Relaxed structures from a DFT study of an O vacancy near the interface of amorphous HfO2 on amorphous InGaZnO4

They can include metastable forms and reference structures, such as a clean host or a free molecule. Learned potentials proposed many of the starting structures, and made any amorphous part.

A periodic cell (Ga20Hf40In20O159Zn20, charge +2), relaxed in r2SCAN:
259
Lattice="11 0 0 0 11 0 0 0 26.3517" pbc="T T T"
O 7.832 1.163 0.026
O 5.982 8.462 0.186
In 1.641 9.335 0.235
O 5.144 0.137 0.491
O 4.323 5.796 0.466
Ga 0.705 4.334 0.717
O 3.365 8.306 0.698
O 10.258 5.604 0.872
In 9.545 2.078 0.962
Zn 5.19 2.075 1.06
O 0.142 7.971 1.089
O 7.625 9.873 1.512
O 7.123 5.412 1.629
Zn 6.888 7.457 1.61
O 0.607 2.804 1.948
In 4.792 9.594 1.851
In 9.652 9.558 1.893
O 0.684 10.309 1.856
In 1.838 1.052 1.969
O 1.744 5.35 1.978
Zn 7.224 0.65 2.105
O 3.589 2.18 2.238
Ga 8.911 5.524 2.263
In 3.562 6.635 2.27
O 8.708 7.485 2.284
O 6.567 2.442 2.417
Ga 0.587 6.784 2.456
O 9.225 0.841 2.683
O 9.16 3.68 2.679
O 5.307 7.77 2.811
Zn 2.913 3.813 2.923
Zn 6.155 4.246 2.938
O 3.157 10.46 2.86
O 1.913 7.835 3.135
O 5.808 10.869 3.418
O 4.457 4.921 3.474
O 10.393 5.962 3.628
Ga 1.565 9.625 3.609
Zn 4.197 0.956 3.746
In 0.057 3.876 3.793
Zn 8.105 2.484 3.906
O 10.313 9.306 3.945
O 1.194 0.637 4.113
O 7.625 6.012 4.491
In 9.09 7.628 4.531
In 10.167 0.405 4.63
O 1.946 4.039 4.596
In 5.752 7.238 4.784
Ga 6.808 10.416 4.87
O 6.719 3.327 5.042
O 3.631 6.858 4.965
O 7.272 8.688 4.998
O 8.139 0.727 5.238
O 10.19 2.663 5.214
O 3.712 1.768 5.415
O 2.05 9.462 5.458
In 3.606 4.847 5.583
Ga 7.244 4.862 5.89
In 2.011 0.648 6.12
Zn 5.398 2.202 6.097
Ga 2.984 8.046 6.166
O 5.624 5.66 6.327
O 5.96 0.121 6.362
O 9.915 7.558 6.468
O 10.957 10.781 6.514
O 4.75 8.498 6.738
Zn 0.382 8.838 6.793
Ga 10.649 3.094 6.954
Ga 7.729 1.016 7.106
O 8.345 4.941 7.369
O 1.812 7.479 7.442
O 0.086 4.805 7.451
Ga 4.875 10.168 7.511
O 1.008 1.962 7.641
O 3.281 4.559 7.618
Ga 9.778 6.138 7.575
O 6.459 2.298 7.706
O 3.146 10.763 7.742
O 9.199 2.2 7.761
Zn 5.564 6.998 7.753
Zn 1.74 5.666 8.146
O 8.473 10.633 8.072
In 10.412 0.445 8.458
O 7.228 7.303 8.684
In 7.825 3.5 8.903
O 0.623 9.597 8.851
O 5.757 10.44 9.084
Zn 2.009 2.312 9.222
Ga 4.212 4.564 9.302
O 4.566 6.461 9.311
O 10.329 6.75 9.304
In 7.598 9.221 9.259
Ga 2.4 10.039 9.297
Zn 5.519 1.45 9.459
O 3.934 2.713 9.576
O 3.681 8.937 10.02
O 6.148 4.484 10.053
Ga 10.938 8.393 10.079
O 7.254 1.932 10.225
O 2.43 5.484 10.163
O 2.161 0.49 10.361
O 10.168 0.971 10.435
O 9.114 4.026 10.492
In 6.387 6.625 10.555
Ga 3.219 7.193 10.604
O 9.319 9.112 10.621
Ga 9.724 5.737 10.728
O 1.373 2.839 10.995
O 1.424 8.016 11.134
O 6.566 8.821 11.11
Ga 4.997 9.908 11.072
O 5.096 0.744 11.331
In 8.379 0.627 11.352
Zn 0.663 0.487 11.628
In 3.403 1.874 11.628
O 8.275 6.492 11.562
Zn 6.802 3.327 11.652
Ga 1.794 4.481 11.687
O 0.041 5.244 11.911
O 4.636 6.764 11.94
O 3.599 3.963 12.148
In 9.975 3.249 12.3
In 8.683 8.515 12.586
O 8.026 2.21 12.769
O 4.364 9.46 12.761
O 0.151 9.963 12.753
Ga 4.596 5.222 12.946
Ga 1.072 8.375 13.007
O 10.78 1.567 13.141
O 8.177 10.562 13.128
O 6.349 4.557 13.172
O 2.595 0.995 13.345
O 10.442 7.47 13.374
Zn 5.615 8.228 13.438
Zn 7.917 5.805 13.467
O 2.073 6.673 13.457
O 1.248 3.95 13.583
O 7.321 7.576 13.834
O 9.426 4.629 13.959
Hf 0.262 5.743 14.135
Zn 3.409 10.361 14.101
Zn 10.136 10.901 14.094
Hf 1.332 2.132 14.423
Hf 7.354 1.177 14.533
O 5.437 2.209 14.715
O 1.994 8.869 14.674
O 4.463 5.497 14.779
Hf 3.111 7.035 15.217
O 4.742 8.263 15.253
O 7.759 2.987 15.361
Hf 5.985 4.084 15.361
O 8.956 0.528 15.556
O 0.64 0.363 15.697
O 10.866 2.895 15.706
O 6.122 10.986 15.704
O 2.712 2.537 15.858
O 1.679 5.655 15.861
O 10.191 6.115 15.895
Hf 9.264 4.248 16.103
O 3.478 10.705 16.069
Hf 4.518 1.454 16.413
O 7.368 5.301 16.396
Hf 1.534 9.751 16.556
Hf 5.663 9.292 16.707
O 7.425 8.423 16.932
Hf 10.186 1.331 16.99
O 4.988 3.557 16.966
O 2.467 7.843 17.076
O 10.85 8.475 17.105
Hf 1.812 3.498 17.404
Hf 0.61 6.535 17.437
O 10.905 4.52 17.538
O 9.038 2.853 17.721
O 5.019 7.425 17.785
Hf 6.717 6.412 17.974
O 5.672 1.315 18.071
Hf 9.038 8.902 18.093
O 10.105 10.8 18.23
O 2.2 10.269 18.334
O 0.643 2.167 18.355
O 3.206 2.284 18.429
O 2.163 5.192 18.505
O 5.019 9.807 18.619
Hf 3.509 8.344 18.94
O 8.256 7.162 19.031
O 7.862 10.297 19.014
Hf 5.147 3.158 19.061
O 6.055 4.968 19.056
Hf 10.141 3.756 19.289
O 10.692 6.035 19.359
O 1.514 7.786 19.494
Hf 2.567 0.735 19.731
Hf 6.195 0.228 19.836
O 9.982 8.831 19.988
O 6.747 2.432 20.117
O 8.667 4.683 20.277
Hf 1.566 5.838 20.349
O 3.751 6.849 20.304
Hf 9.527 10.973 20.262
O 4.453 1.186 20.463
O 9.835 2.024 20.491
O 0.651 0.084 20.633
O 3.027 9.723 20.603
O 0.583 4.009 20.737
O 4.261 3.851 20.809
Hf 9.285 6.66 20.827
Hf 0.878 9.041 20.962
O 7.808 0.346 21.268
O 2.251 1.996 21.382
O 5.824 9.774 21.456
Hf 7.476 3.579 21.584
O 0.143 7.092 21.727
Hf 4.434 5.658 21.843
Hf 0.373 2.223 21.859
O 7.953 7.844 21.865
O 6.431 5.27 22.089
O 2.34 5.76 22.201
O 9.871 9.907 22.299
Hf 4.079 2.345 22.353
Hf 4.047 9.328 22.41
Hf 7.623 9.738 22.499
O 2.022 8.679 22.626
O 8.883 5.54 22.678
O 6.126 2.494 22.848
O 3.972 0.266 22.906
O 8.762 2.805 23.003
O 4.885 7.428 22.959
O 4.061 4.249 23.312
O 0.585 0.798 23.433
O 0.372 3.373 23.514
Hf 7.186 6.68 23.482
Hf 1.421 6.957 23.522
O 8.411 0.049 24.076
O 7.005 8.705 24.148
Hf 9.622 4.388 24.214
O 3.162 2.112 24.329
Hf 10.335 10.412 24.302
Hf 7.364 1.935 24.409
O 6.053 0.338 24.55
O 10.986 5.996 24.588
O 3.872 9.331 24.585
O 5.793 5.918 24.827
O 2.874 6.418 24.769
O 0.486 8.634 24.835
Hf 4.061 0.319 24.974
Hf 1.112 2.048 25.007
O 8.427 6.361 25.099
O 8.013 3.696 25.245
Hf 3.849 4.411 25.291
Hf 4.532 7.482 25.376
O 10.702 0.724 25.842
O 9.186 9.207 25.828
Hf 7.216 10.071 25.826
O 5.37 3.187 25.86
O 10.558 3.306 25.898
Hf 10.036 7.265 25.857
O 2.1 3.712 26.013
O 2.299 0.413 26.163
Zn 6.707 4.783 26.197

A periodic cell (Ga20Hf40In20O159Zn20, charge +2), relaxed in r2SCAN:
259
Lattice="11 0 0 0 11 0 0 0 26.3517" pbc="T T T"
O 7.712 1.164 0.079
O 5.96 8.441 0.167
In 1.633 9.35 0.188
O 5.121 0.082 0.404
O 4.287 5.747 0.464
Ga 0.771 4.351 0.696
O 3.345 8.307 0.679
In 9.467 2.16 0.911
O 10.309 5.641 0.909
Zn 5.216 2.025 0.985
O 0.175 7.99 1.047
O 7.579 9.846 1.548
O 7.139 5.481 1.702
Zn 6.935 7.575 1.65
In 4.762 9.601 1.826
O 0.687 10.323 1.827
In 1.832 1.064 1.934
O 0.642 2.833 1.936
In 9.65 9.608 1.867
O 1.774 5.355 1.975
Zn 7.227 0.652 2.133
O 3.609 2.177 2.172
Ga 8.937 5.555 2.297
In 3.563 6.64 2.266
O 8.761 7.523 2.304
O 6.54 2.457 2.394
Ga 0.582 6.779 2.413
O 9.226 0.859 2.633
O 9.16 3.687 2.658
O 5.301 7.789 2.807
O 3.144 10.476 2.842
Zn 2.929 3.801 2.892
Zn 6.135 4.256 2.886
O 1.897 7.834 3.123
O 5.792 10.886 3.406
O 4.46 4.919 3.467
O 10.414 5.962 3.636
Ga 1.548 9.628 3.584
Zn 4.19 0.984 3.716
In 0.078 3.875 3.772
Zn 8.094 2.516 3.891
O 10.334 9.339 3.929
O 1.197 0.656 4.094
O 7.662 6.03 4.515
In 9.118 7.656 4.535
In 10.172 0.431 4.607
O 1.969 4.017 4.578
In 5.768 7.238 4.771
Ga 6.805 10.425 4.847
O 3.64 6.855 4.948
O 7.282 8.702 4.977
O 6.738 3.322 5.069
O 8.143 0.737 5.211
O 10.195 2.678 5.202
O 3.728 1.773 5.404
O 2.045 9.463 5.44
In 3.62 4.84 5.562
Ga 7.261 4.869 5.896
In 2.017 0.655 6.096
Zn 5.409 2.202 6.106
Ga 2.989 8.047 6.14
O 5.636 5.666 6.317
O 5.974 0.128 6.351
O 9.927 7.568 6.48
O 10.962 10.798 6.501
O 4.759 8.502 6.714
Zn 0.395 8.852 6.774
Ga 10.661 3.097 6.943
Ga 7.743 1.017 7.083
O 0.097 4.808 7.444
O 8.351 4.938 7.391
O 1.83 7.481 7.433
Ga 4.884 10.17 7.489
O 1.017 1.966 7.638
O 3.3 4.544 7.601
Ga 9.784 6.137 7.577
O 6.475 2.278 7.731
Zn 5.575 7.01 7.737
O 3.153 10.763 7.716
O 9.209 2.206 7.756
O 8.483 10.632 8.049
Zn 1.763 5.659 8.117
In 10.414 0.447 8.451
O 7.239 7.311 8.674
O 0.624 9.594 8.84
In 7.842 3.483 8.922
O 5.767 10.427 9.066
Zn 2.048 2.307 9.198
In 7.62 9.228 9.25
Ga 4.236 4.547 9.283
O 4.591 6.444 9.293
O 10.323 6.724 9.318
Ga 2.408 10.023 9.263
Zn 5.556 1.436 9.464
O 3.969 2.698 9.557
O 3.692 8.906 9.957
O 6.166 4.475 10.054
O 2.461 5.445 10.149
Ga 10.95 8.375 10.06
O 2.195 0.474 10.336
O 7.264 1.941 10.296
O 10.138 0.977 10.429
In 6.422 6.607 10.538
O 9.073 4.013 10.568
Ga 3.246 7.162 10.565
O 9.336 9.104 10.608
Ga 9.72 5.723 10.755
O 1.426 2.805 10.998
Ga 4.996 9.883 11.014
O 1.452 7.952 11.083
O 6.581 8.827 11.102
O 5.11 0.702 11.32
In 8.383 0.638 11.428
Zn 0.667 0.54 11.563
In 3.435 1.852 11.601
O 8.281 6.489 11.591
Zn 6.867 3.347 11.693
Ga 1.811 4.463 11.684
O 0.055 5.21 11.918
O 4.667 6.718 11.924
O 3.606 3.926 12.152
In 9.948 3.274 12.392
In 8.691 8.516 12.565
O 4.294 9.376 12.669
O 0.274 9.979 12.664
O 8.047 2.196 12.894
Ga 4.633 5.167 12.922
Ga 1.112 8.354 12.925
O 10.856 1.606 13.149
O 6.389 4.553 13.2
O 8.315 10.562 13.208
O 10.475 7.484 13.32
Zn 5.585 8.187 13.349
O 2.753 1.049 13.419
O 2.094 6.593 13.435
O 1.261 3.967 13.629
Zn 7.891 5.864 13.579
O 7.31 7.651 13.811
O 9.443 4.677 13.999
Zn 3.363 10.294 13.989
Zn 10.217 10.888 14.043
Hf 0.262 5.773 14.133
Hf 1.411 2.16 14.417
O 2.016 8.764 14.602
Hf 7.518 1.201 14.725
O 4.417 5.378 14.757
O 5.523 2.254 14.891
Hf 3.136 6.931 15.186
O 4.781 8.117 15.203
O 0.749 0.165 15.431
Hf 6.023 4.157 15.429
O 7.836 3.023 15.565
O 9.168 0.642 15.658
O 6.147 10.935 15.69
O 2.795 2.507 15.932
O 0.077 2.784 15.922
O 10.264 6.244 15.894
O 1.714 5.605 15.952
O 3.53 10.517 16.008
O 7.379 5.561 16.059
Hf 9.186 4.472 16.192
Hf 4.499 1.251 16.308
Hf 1.659 9.629 16.464
Hf 5.777 9.12 16.624
O 7.646 8.675 16.706
Hf 10.745 1.002 17.035
O 2.595 7.848 17.084
O 10.941 8.541 17.218
O 5.351 4.146 17.299
Hf 1.69 3.576 17.363
O 10.836 4.569 17.547
Hf 0.636 6.579 17.517
O 5.29 7.285 17.842
O 1.528 0.016 17.919
O 5.446 1.399 18.011
O 8.353 4.277 18.051
Hf 8.962 8.887 18.127
Hf 6.753 5.875 18.164
O 9.758 10.888 18.302
O 4.969 9.79 18.448
O 0.384 2.349 18.489
O 3.011 2.494 18.519
O 2.085 5.217 18.589
O 8.139 7.126 18.993
Hf 3.763 8.215 18.965
Hf 4.936 3.197 19.129
O 7.694 10.117 19.226
Hf 9.94 3.912 19.31
O 10.574 6.079 19.374
O 1.675 7.658 19.482
Hf 2.348 0.855 19.69
O 5.796 5.096 19.717
Hf 6.075 0.251 19.836
O 6.6 2.424 20.014
O 9.972 8.81 20.028
O 2.846 9.843 20.203
Hf 9.353 10.98 20.335
O 4.305 1.249 20.394
Hf 1.369 5.736 20.444
O 9.599 2.105 20.508
O 0.487 0.1 20.611
O 8.626 4.788 20.599
O 4.243 7.439 20.67
O 3.974 3.851 20.842
O 0.374 4.054 20.843
Hf 0.906 9.031 20.792
Hf 9.18 6.792 20.916
O 7.636 0.497 21.305
O 2.067 2.015 21.36
O 5.714 9.864 21.409
Hf 7.377 3.463 21.558
Hf 4.596 5.627 21.704
O 0.14 7.101 21.706
Hf 0.188 2.221 21.861
O 7.776 7.937 21.856
O 2.477 5.992 22.068
Hf 3.943 2.324 22.327
O 6.479 5.173 22.297
Hf 4.029 9.162 22.315
O 9.611 10.002 22.317
O 1.999 8.742 22.47
Hf 7.472 9.867 22.563
O 3.833 0.166 22.802
O 5.992 2.439 22.8
O 8.941 5.84 22.869
O 8.607 2.923 23.087
O 5.002 7.418 23.113
O 4.043 4.289 23.271
O 0.465 0.823 23.417
O 0.277 3.386 23.504
Hf 7.17 6.741 23.547
Hf 1.421 7.033 23.506
O 8.334 0.173 24.152
O 3.08 2.067 24.23
Hf 9.59 4.43 24.249
O 7.118 8.743 24.219
Hf 10.219 10.474 24.316
O 5.992 0.257 24.441
Hf 7.156 2.034 24.506
O 3.81 9.258 24.501
O 0.003 6.035 24.592
O 2.843 6.422 24.735
Hf 3.994 0.25 24.846
O 0.465 8.672 24.758
O 5.787 5.855 24.888
Hf 1.075 2.071 24.986
Hf 3.939 4.379 25.247
O 8.367 6.36 25.29
O 8.069 3.67 25.421
Hf 4.502 7.445 25.376
O 5.405 2.975 25.648
O 10.643 0.79 25.845
O 10.592 3.369 25.903
Hf 10.044 7.296 25.858
O 9.2 9.267 25.889
Hf 7.16 10.102 25.853
O 2.15 3.699 25.967
O 2.267 0.407 26.095
Zn 6.923 5.012 26.216

A periodic cell (Ga20Hf40In20O159Zn20, charge +2), relaxed in HSE06:
259
Lattice="11 0 0 0 11 0 0 0 26.3517" pbc="T T T"
O 5.883 8.445 0.107
In 1.51 9.5 0.104
O 4.098 5.844 0.403
O 5.245 0.084 0.457
O 3.205 8.408 0.61
O 10.236 5.411 0.652
Ga 0.769 4.2 0.764
Zn 5.183 2.014 1.028
O 0.1 7.945 1.015
In 8.961 2.408 1.06
Zn 6.885 7.388 1.438
O 7.669 9.771 1.505
O 7.112 5.347 1.618
In 4.723 9.55 1.754
In 9.68 9.477 1.829
O 1.721 5.396 1.942
O 0.704 10.292 1.909
In 1.885 1.051 2.01
O 6.817 2.447 2.126
Ga 8.938 5.539 2.144
Zn 7.219 0.503 2.206
O 0.914 2.914 2.16
O 8.687 7.417 2.249
O 3.701 2.125 2.321
In 3.543 6.59 2.257
Ga 0.625 6.832 2.41
O 9.221 3.76 2.705
O 5.284 7.735 2.713
O 9.144 0.981 2.77
Zn 2.881 3.746 2.942
Zn 6.182 4.128 2.912
O 3.198 10.443 2.876
O 1.943 7.834 3.125
O 4.485 4.861 3.446
O 5.84 10.839 3.461
O 10.426 5.995 3.55
Ga 1.631 9.616 3.578
Zn 4.217 0.889 3.804
In 0.093 3.955 3.85
O 10.204 9.263 3.9
Zn 8.28 2.446 4.03
O 1.19 0.597 4.136
O 7.625 5.947 4.51
In 9.058 7.566 4.498
In 10.164 0.307 4.594
O 1.971 4.071 4.651
In 5.768 7.14 4.663
O 3.669 6.845 4.924
Ga 6.812 10.338 4.919
O 6.748 3.237 5.007
O 7.23 8.6 4.992
O 10.139 2.708 5.202
O 8.172 0.604 5.325
O 2.025 9.417 5.436
O 3.717 1.687 5.471
In 3.634 4.85 5.564
Ga 7.23 4.79 5.888
In 1.986 0.598 6.124
Zn 5.419 2.119 6.123
Ga 2.981 8.012 6.128
O 5.618 5.603 6.295
O 5.959 0.058 6.398
O 9.879 7.476 6.449
O 10.931 10.736 6.509
O 4.707 8.464 6.752
Zn 0.349 8.774 6.751
Ga 10.605 3.051 6.959
Ga 7.734 0.934 7.148
O 8.301 4.862 7.396
O 1.784 7.416 7.369
O 0.037 4.757 7.467
Ga 4.83 10.118 7.52
O 0.967 1.919 7.622
O 3.281 4.53 7.584
Ga 9.719 6.082 7.589
O 6.481 2.224 7.75
Zn 5.557 6.972 7.709
O 3.099 10.71 7.731
O 9.187 2.152 7.802
Zn 1.72 5.611 8.091
O 8.464 10.587 8.157
In 10.399 0.392 8.468
O 7.2 7.286 8.678
O 0.555 9.532 8.834
In 7.827 3.432 8.967
O 5.737 10.378 9.078
Zn 2.013 2.291 9.166
Ga 4.232 4.529 9.237
O 4.545 6.412 9.272
O 10.206 6.655 9.346
In 7.581 9.175 9.311
Ga 2.325 9.992 9.276
Zn 5.551 1.406 9.464
O 3.938 2.692 9.515
O 3.619 8.883 9.94
O 6.135 4.452 10.018
Ga 10.865 8.313 10.046
O 2.372 5.452 10.135
O 2.146 0.477 10.299
O 10.122 0.917 10.446
O 7.232 1.918 10.36
In 6.38 6.569 10.517
Ga 3.177 7.145 10.527
O 8.977 3.945 10.694
O 9.284 9.028 10.678
Ga 9.609 5.668 10.808
O 1.377 2.793 10.977
Ga 4.935 9.868 10.971
O 1.369 7.96 11.05
O 6.496 8.773 11.106
O 5.051 0.684 11.271
In 8.393 0.643 11.459
In 3.417 1.872 11.511
Zn 0.667 0.674 11.594
O 8.185 6.442 11.638
Zn 6.889 3.334 11.741
Ga 1.711 4.47 11.654
O 4.603 6.727 11.869
O 10.955 5.207 11.977
O 3.511 3.924 12.117
In 9.909 3.298 12.595
In 8.66 8.448 12.635
O 4.247 9.401 12.634
O 0.334 10.047 12.653
Ga 4.549 5.178 12.826
Ga 1.073 8.384 12.905
O 8.105 2.167 12.981
O 6.214 4.448 13.211
Zn 5.575 8.204 13.224
O 8.278 10.535 13.185
O 10.993 1.703 13.341
O 2.885 1.149 13.38
O 1.978 6.738 13.368
O 10.44 7.554 13.499
O 1.289 4.079 13.629
Zn 7.687 5.771 13.765
O 7.242 7.613 13.821
Zn 3.514 10.428 14.005
O 9.38 4.702 14.14
Zn 10.478 10.827 14.125
Hf 0.213 5.785 14.236
Hf 1.685 2.311 14.442
O 4.217 5.508 14.631
O 2.045 8.981 14.58
Hf 7.774 0.992 14.774
Hf 3.066 7.181 15.054
O 4.801 8.225 15.103
O 6.066 2.291 15.274
Hf 5.467 4.169 15.49
O 0.927 0.533 15.638
O 8.874 2.409 15.743
O 9.308 10.963 15.669
O 3.459 2.786 15.807
O 7.14 5.22 15.821
O 1.648 5.932 15.799
O 6.338 10.919 15.8
O 3.656 10.74 15.989
O 0.781 3.064 16.097
O 10.279 5.903 16.226
Hf 8.988 4.37 16.354
Hf 1.726 9.842 16.46
Hf 4.885 1.24 16.641
O 7.647 8.503 16.552
Hf 5.82 9.088 16.552
Hf 10.465 1.469 16.852
O 2.63 7.946 16.99
O 0.028 8.6 16.952
Hf 2.227 3.293 17.471
O 5.244 4.257 17.454
Hf 0.771 6.743 17.458
Hf 9.105 9.126 17.723
O 10 3.218 17.815
O 5.166 7.516 17.796
O 8.073 4.688 18.138
O 10.115 0.029 18.154
O 6.184 1.536 18.215
Hf 6.622 6.132 18.154
O 3.705 2.11 18.305
O 5.056 10.024 18.347
O 2.296 10.205 18.302
O 1.245 1.812 18.361
O 1.944 5.054 18.45
O 8.083 7.407 18.838
Hf 3.623 8.492 18.905
O 7.913 10.247 18.897
O 10.54 6.056 19.043
Hf 5.477 3.246 19.29
O 1.685 7.642 19.385
Hf 2.584 0.79 19.629
Hf 9.313 3.741 19.591
O 5.77 5.418 19.71
O 10.12 8.873 19.673
Hf 6.223 0.052 19.771
O 7.333 3.106 20.216
Hf 9.54 10.942 20.165
Hf 1.152 5.618 20.281
O 4.791 1.369 20.466
O 9.802 1.926 20.497
Hf 9.198 7.083 20.49
O 3.041 9.871 20.521
O 0.677 0.072 20.554
O 4.155 7.551 20.582
O 0.18 3.967 20.725
O 4.237 3.822 20.781
Hf 0.98 9.032 20.762
O 8.749 5.176 20.888
O 7.769 0.318 21.132
O 2.288 2.03 21.273
O 5.854 9.69 21.359
O 0.077 7.091 21.496
Hf 4.47 5.761 21.578
Hf 0.388 2.147 21.801
O 2.348 5.862 21.859
O 8.001 7.774 21.963
Hf 7.5 3.92 22.107
O 9.828 9.83 22.071
Hf 4.132 2.352 22.333
O 6.284 5.446 22.288
Hf 4.048 9.21 22.304
Hf 7.626 9.725 22.433
O 1.983 8.639 22.468
O 4.06 0.22 22.812
O 6.173 2.584 22.971
O 4.839 7.442 23.133
O 8.847 2.708 23.206
O 3.987 4.277 23.206
O 0.528 0.742 23.323
Hf 1.331 6.904 23.355
O 0.438 3.255 23.535
O 8.412 5.193 23.46
Hf 7.048 6.747 23.71
O 8.478 0.005 23.957
O 6.998 8.795 24.101
Hf 10.362 10.241 24.134
O 3.168 2.03 24.233
O 10.829 5.926 24.381
O 6.106 0.279 24.495
Hf 7.444 1.797 24.457
Hf 9.792 4.11 24.454
O 3.731 9.345 24.514
O 2.736 6.373 24.618
O 0.428 8.453 24.627
Hf 4.129 0.264 24.893
O 5.669 5.863 24.929
Hf 1.211 1.839 25
Hf 3.809 4.41 25.185
Hf 4.326 7.477 25.36
O 8.167 6.707 25.485
O 8.136 3.47 25.629
O 0.16 0.154 25.704
Hf 10.011 7.21 25.775
O 9.242 9.208 25.757
Hf 7.248 9.987 25.817
O 5.288 3.194 25.866
O 2.069 3.655 25.93
O 10.635 2.877 26.061
Zn 6.677 4.71 26.182
O 2.517 0.547 26.265
O 7.928 0.945 26.303
